Relaxed structures: Pm-3m TmMg(100) on Pm-3m NiAl(110)

5 cells of TmMg(100) on 6 of NiAl(110), with [02-1] along [1-10]; the film is strained by +2.6% and −3.3% in the plane and +0.7% along its normal. The learned potential PET-MAD placed the film on the substrate, for up to three pairs of terminations. DFT then relaxed up to 6 Å on each side of the interface, with the rest of the substrate held and the rest of the film rigid, and the same atoms of each slab alone.

The interface (36 Al, 20 Mg, 36 Ni and 20 Tm atoms), relaxed in r2SCAN+rVV10:
112
Lattice="0 8.0815 0 -8.5717 0 0 0 0 40.32" pbc="T T F"
Al -7.144 0.004 7.008
Al -4.286 0.004 7.008
Al -1.429 0.004 7.008
Al -7.144 4.044 7.008
Al -4.286 4.044 7.008
Al -1.429 4.044 7.008
Ni -5.715 2.023 7.146
Ni -2.857 2.023 7.146
Ni 0 2.023 7.146
Ni -5.715 6.063 7.146
Ni -2.857 6.063 7.146
Ni 0 6.063 7.146
Ni -5.715 0 9.123
Ni -2.858 0 9.123
Ni -0.001 0 9.123
Al -7.144 2.02 9.069
Al -4.287 2.02 9.069
Al -1.429 2.02 9.069
Ni -5.715 4.04 9.123
Ni -2.858 4.04 9.123
Ni -0.001 4.04 9.123
Al -7.144 6.061 9.069
Al -4.287 6.061 9.069
Al -1.429 6.061 9.069
Al -7.144 0 11.1
Al -4.286 0 11.1
Al -1.429 0 11.1
Ni -5.714 2.02 11.091
Ni -2.857 2.02 11.091
Ni 0 2.02 11.091
Al -7.144 4.041 11.1
Al -4.286 4.041 11.1
Al -1.429 4.041 11.1
Ni -5.714 6.061 11.091
Ni -2.857 6.061 11.091
Ni 0 6.061 11.091
Ni -2.867 0.028 13.131
Al -7.155 2.043 13.128
Al -4.296 2.042 13.109
Al -1.41 2.032 13.106
Ni -5.703 4.072 13.084
Ni -2.851 4.059 13.139
Ni -0.014 4.064 13.117
Al -7.137 6.09 13.127
Al -4.297 6.095 13.113
Al -1.425 6.09 13.11
Ni -8.551 0.018 13.168
Ni -5.733 0.04 13.171
Ni -2.834 2.019 15.056
Ni -5.737 2.087 15.111
Al -7.121 4.082 15.081
Al -4.258 4.1 15.136
Ni -2.862 6.144 15.088
Ni 0 6.083 15.128
Al -4.316 0.044 15.188
Al -1.431 0.034 15.151
Ni -0.019 2.061 15.19
Al -1.469 4.064 15.164
Ni -5.707 6.105 15.168
Al -7.125 0.046 15.254
Al -4.252 2.163 16.994
Ni -8.506 4.048 17.01
Ni -5.734 4.109 17.074
Al -1.433 5.989 17.125
Ni -2.852 0.049 17.158
Ni -0.079 0.083 17.165
Al -7.206 6.113 17.228
Al -4.23 6.076 17.162
Al -7.09 2.103 17.29
Al -1.548 2.118 17.301
Ni -5.663 0.031 17.403
Ni -3.168 4.208 18.468
Tm -7.534 0.135 19.548
Tm -0.586 3.914 19.516
Tm -5.623 4.99 19.615
Tm -2.536 6.942 19.635
Tm -4.051 1.918 19.767
Mg -3.104 4.39 21.467
Mg -1.382 1.272 21.569
Mg -6.751 2.681 21.563
Mg -5.056 7.596 21.633
Mg -8.323 6.039 21.656
Tm -4.062 1.985 23.399
Tm -5.756 5.15 23.4
Tm -2.371 6.869 23.369
Tm -7.508 0.361 23.537
Tm -0.649 3.619 23.501
Mg -1.498 1.173 25.281
Mg -6.641 2.789 25.281
Mg -3.212 4.406 25.281
Mg -8.355 6.022 25.281
Mg -4.926 7.638 25.281
Tm -7.498 0.365 27.163
Tm -4.069 1.981 27.163
Tm -0.64 3.598 27.163
Tm -5.784 5.214 27.163
Tm -2.355 6.83 27.163
Mg -1.495 1.173 29.087
Mg -6.638 2.789 29.087
Mg -3.209 4.405 29.087
Mg -8.352 6.021 29.087
Mg -4.924 7.638 29.087
Tm -7.496 0.363 31.049
Tm -4.067 1.98 31.049
Tm -0.639 3.596 31.049
Tm -5.782 5.212 31.049
Tm -2.353 6.829 31.049
Mg -1.493 1.173 33.056
Mg -6.636 2.789 33.056
Mg -3.207 4.405 33.056
Mg -8.35 6.021 33.056
Mg -4.922 7.638 33.056

The strained slab of Pm-3m TmMg(100) alone (20 Mg and 20 Tm atoms), relaxed in r2SCAN+rVV10:
40
Lattice="0 8.0815 0 -8.5717 0 0 0 0 26.88" pbc="T T F"
Tm -7.524 0.511 6.988
Tm -4.095 2.127 6.988
Tm -0.667 3.744 6.988
Tm -5.81 5.36 6.988
Tm -2.381 6.976 6.988
Mg -1.524 1.319 8.761
Mg -6.667 2.935 8.761
Mg -3.238 4.552 8.761
Mg -8.381 6.168 8.761
Mg -4.953 7.784 8.761
Tm -7.524 0.511 10.59
Tm -4.095 2.127 10.59
Tm -0.667 3.744 10.59
Tm -5.81 5.36 10.59
Tm -2.381 6.976 10.59
Mg -1.524 1.319 12.45
Mg -6.667 2.935 12.45
Mg -3.238 4.552 12.45
Mg -8.381 6.168 12.45
Mg -4.953 7.784 12.45
Tm -7.524 0.511 14.332
Tm -4.096 2.127 14.332
Tm -0.667 3.744 14.332
Tm -5.81 5.36 14.332
Tm -2.381 6.976 14.332
Mg -1.521 1.319 16.256
Mg -6.664 2.935 16.256
Mg -3.236 4.551 16.256
Mg -8.379 6.168 16.256
Mg -4.95 7.784 16.256
Tm -7.522 0.509 18.218
Tm -4.093 2.126 18.218
Tm -0.665 3.742 18.218
Tm -5.808 5.358 18.218
Tm -2.379 6.975 18.218
Mg -1.519 1.319 20.225
Mg -6.662 2.935 20.225
Mg -3.234 4.551 20.225
Mg -8.377 6.168 20.225
Mg -4.948 7.784 20.225

The interface (36 Al, 20 Mg, 36 Ni and 20 Tm atoms), relaxed in r2SCAN+rVV10:
112
Lattice="0 8.0815 0 -8.5717 0 0 0 0 40.32" pbc="T T F"
Al -7.144 0.004 7.169
Al -4.286 0.004 7.169
Al -1.429 0.004 7.169
Al -7.144 4.044 7.169
Al -4.286 4.044 7.169
Al -1.429 4.044 7.169
Ni -5.715 2.023 7.307
Ni -2.857 2.023 7.307
Ni 0 2.023 7.307
Ni -5.715 6.063 7.307
Ni -2.857 6.063 7.307
Ni 0 6.063 7.307
Al -7.144 2.02 9.229
Al -4.287 2.02 9.229
Al -1.429 2.02 9.229
Al -7.144 6.061 9.229
Al -4.287 6.061 9.229
Al -1.429 6.061 9.229
Ni -5.715 0 9.284
Ni -2.858 0 9.284
Ni -0.001 0 9.284
Ni -5.715 4.04 9.284
Ni -2.858 4.04 9.284
Ni -0.001 4.04 9.284
Al -7.144 0 11.261
Al -4.286 0 11.261
Al -1.429 0 11.261
Ni -5.714 2.02 11.252
Ni -2.857 2.02 11.252
Ni 0 2.02 11.252
Al -7.144 4.041 11.261
Al -4.286 4.041 11.261
Al -1.429 4.041 11.261
Ni -5.714 6.061 11.252
Ni -2.857 6.061 11.252
Ni 0 6.061 11.252
Ni -8.567 0.001 13.288
Ni -2.85 0.01 13.29
Al -7.156 2.02 13.288
Al -4.288 2.022 13.276
Al -1.418 2.023 13.288
Ni -5.727 4.035 13.284
Ni -2.842 4.045 13.29
Ni -0.009 4.042 13.284
Al -7.141 6.06 13.284
Al -4.286 6.064 13.271
Al -1.434 6.066 13.284
Ni -5.731 8.08 13.298
Al -7.147 0 15.35
Al -4.31 0.001 15.282
Al -1.391 0.011 15.309
Ni -5.739 2.022 15.287
Ni -2.841 2.026 15.285
Al -7.192 4.036 15.304
Al -4.266 4.046 15.267
Al -1.428 4.048 15.344
Ni -5.694 6.049 15.305
Ni -2.881 6.08 15.311
Ni -0.004 6.065 15.274
Ni -0.002 2.022 15.359
Ni -5.695 4.064 17.14
Ni -2.881 8.066 17.164
Al -4.29 2.028 17.26
Ni -2.907 4.068 17.288
Al -7.169 5.991 17.26
Al -1.402 6.139 17.269
Ni -5.676 8.062 17.311
Ni -8.517 0.059 17.408
Al -7.057 2.049 17.376
Al -1.526 2.003 17.364
Ni -0.069 3.995 17.413
Al -4.291 6.063 17.506
Mg -3.69 0.372 19.511
Mg -5.031 3.668 19.512
Mg -1.827 4.767 19.56
Mg -6.857 7.364 19.565
Mg -0.033 2.029 19.712
Tm -1.002 7.608 21.44
Tm -7.699 4.527 21.46
Tm -4.347 6.065 21.589
Tm -5.992 1.312 21.695
Tm -2.699 2.737 21.687
Mg -0.063 2.023 23.368
Mg -1.746 5.239 23.398
Mg -6.953 6.897 23.399
Mg -3.464 0.353 23.475
Mg -5.226 3.698 23.477
Tm -6.061 1.218 25.216
Tm -2.633 2.834 25.216
Tm -7.776 4.45 25.216
Tm -4.347 6.066 25.216
Tm -0.918 7.683 25.216
Mg -3.49 0.409 27.098
Mg -0.061 2.026 27.098
Mg -5.204 3.642 27.098
Mg -1.775 5.258 27.098
Mg -6.918 6.875 27.098
Tm -6.064 1.216 29.052
Tm -2.635 2.833 29.052
Tm -7.778 4.449 29.052
Tm -4.349 6.065 29.052
Tm -0.921 7.682 29.052
Mg -3.487 0.411 30.996
Mg -0.058 2.027 30.996
Mg -5.201 3.643 30.996
Mg -1.772 5.26 30.996
Mg -6.916 6.876 30.996
Tm -6.059 1.216 32.891
Tm -2.63 2.832 32.891
Tm -7.773 4.449 32.891
Tm -4.345 6.065 32.891
Tm -0.916 7.681 32.891

The strained slab of Pm-3m TmMg(100) alone (20 Mg and 20 Tm atoms), relaxed in r2SCAN+rVV10:
40
Lattice="0 8.0815 0 -8.5717 0 0 0 0 26.88" pbc="T T F"
Mg -3.502 0.415 6.786
Mg -0.073 2.032 6.786
Mg -5.217 3.648 6.786
Mg -1.788 5.264 6.786
Mg -6.931 6.88 6.786
Tm -6.074 1.224 8.792
Tm -2.645 2.84 8.792
Tm -7.788 4.456 8.792
Tm -4.36 6.072 8.792
Tm -0.931 7.689 8.792
Mg -3.503 0.415 10.691
Mg -0.074 2.032 10.691
Mg -5.217 3.648 10.691
Mg -1.788 5.264 10.691
Mg -6.931 6.881 10.691
Tm -6.075 1.224 12.55
Tm -2.646 2.84 12.55
Tm -7.789 4.456 12.55
Tm -4.36 6.073 12.55
Tm -0.931 7.689 12.55
Mg -3.503 0.416 14.431
Mg -0.074 2.032 14.431
Mg -5.217 3.648 14.431
Mg -1.789 5.264 14.431
Mg -6.932 6.881 14.431
Tm -6.077 1.223 16.385
Tm -2.648 2.839 16.385
Tm -7.791 4.455 16.385
Tm -4.363 6.072 16.385
Tm -0.934 7.688 16.385
Mg -3.5 0.417 18.329
Mg -0.071 2.033 18.329
Mg -5.215 3.649 18.329
Mg -1.786 5.266 18.329
Mg -6.929 6.882 18.329
Tm -6.072 1.222 20.224
Tm -2.644 2.838 20.224
Tm -7.787 4.455 20.224
Tm -4.358 6.071 20.224
Tm -0.929 7.687 20.224
